Relaxed structures: P-4m2 AlInP2(112) [zincblende (110)] on Pm-3m RbCaF3(110)

2 cells of AlInP2(112) on 3 of RbCaF3(110), with [11-1] along [1-11]; the film is strained by −3.9% and −4.2% in the plane and +3.2% along its normal. The learned potential PET-MAD placed the film on the substrate, for up to three pairs of terminations. DFT then relaxed up to 6 Å on each side of the interface, with the rest of the substrate held and the rest of the film rigid, and the same atoms of each slab alone.

The strained slab of P-4m2 AlInP2(112) [zincblende (110)] alone (18 Al, 18 In and 36 P atoms), relaxed in r2SCAN+rVV10:
72
Lattice="4.4376 6.2758 0 -8.8753 6.2758 0 0 0 30.24" pbc="T T F"
P 1.174 4.674 6.483
P -3.264 7.812 6.483
P -1.337 1.518 6.694
P -5.776 4.655 6.693
In 0.934 2.331 7.208
In -3.504 5.469 7.207
Al 3.119 5.579 7.276
Al -1.319 8.717 7.276
Al -2.099 2.16 8.841
Al -6.536 5.298 8.841
In 0.172 5.268 8.768
P 0.108 7.758 8.839
In -4.266 8.406 8.768
P -4.329 10.896 8.839
P -2.176 4.482 9.057
P -6.613 7.619 9.058
P -1.009 1.473 10.857
P -5.447 4.611 10.857
Al 1.206 2.184 11.004
P 1.091 4.511 11.037
Al -3.231 5.322 11.004
In 3.455 5.266 11.015
P -3.347 7.649 11.037
In -0.982 8.404 11.015
P -2.112 4.602 12.945
P -6.55 7.74 12.945
Al 0.102 5.295 13.048
Al -4.336 8.433 13.048
In -2.062 2.127 13.054
In -6.5 5.264 13.054
P 0.028 7.613 13.155
P -4.41 10.751 13.155
P 1.21 4.594 15.015
P -3.228 7.731 15.015
In 1.26 2.118 15.123
In -3.178 5.256 15.123
Al 3.424 5.286 15.118
Al -1.014 8.424 15.118
P -1.088 1.328 15.225
P -5.525 4.466 15.225
P 0.094 7.723 17.085
P -4.343 10.861 17.085
Al -2.129 2.14 17.187
In 0.144 5.247 17.193
Al -6.567 5.278 17.187
In -4.293 8.385 17.193
P -2.203 4.457 17.295
P -6.641 7.595 17.295
P -1.057 1.47 19.19
Al 1.171 2.147 19.223
P -5.494 4.608 19.19
Al -3.267 5.285 19.223
In 3.46 5.266 19.224
In -0.978 8.404 19.224
P 1.111 4.47 19.384
P -3.326 7.607 19.384
P -2.117 4.559 21.158
P -6.554 7.697 21.158
Al 0.085 5.279 21.388
P -0.021 7.602 21.403
Al -4.352 8.417 21.388
P -4.458 10.74 21.403
In -2.091 2.086 21.45
In -6.528 5.224 21.45
In 0.94 2.345 22.984
In -3.498 5.483 22.984
Al 3.033 5.494 22.961
Al -1.404 8.632 22.961
P 0.95 4.746 23.525
P -3.488 7.884 23.525
P -1.184 1.358 23.738
P -5.622 4.496 23.738
